Relaxed surfaces of Hf4PdC3 (P63/mmc)

Miller indices refer to the conventional cell with roughly a = 3.3 Å, c = 24.3 Å. A slab's termination, or an adsorbate's site, needn't be the most stable one. Unless it was free, the lattice is the bulk crystal's, which may come from another functional.

A (0001) slab (6 C, 8 Hf and 2 Pd atoms), relaxed in r2SCAN with the first 9 atoms held:
16
Lattice="3.2879 0 0 -1.644 2.8474 0 0 0 36.9783" pbc="T T F"
Hf 1.644 0.949 12.224
C 0 0 13.518
Hf 0 1.898 14.811
C 1.644 0.949 16.245
Hf 0 0 17.443
Pd 0 1.898 19.535
Hf 0 0 21.628
C 1.644 0.949 22.826
Hf 0 1.898 24.259
Pd 1.644 0.949 7.602
Hf 0 0 9.585
C 0 1.898 10.787
C 0 0 25.547
Hf 1.644 0.949 26.84
C 0 1.898 28.296
Hf 0 0 29.432
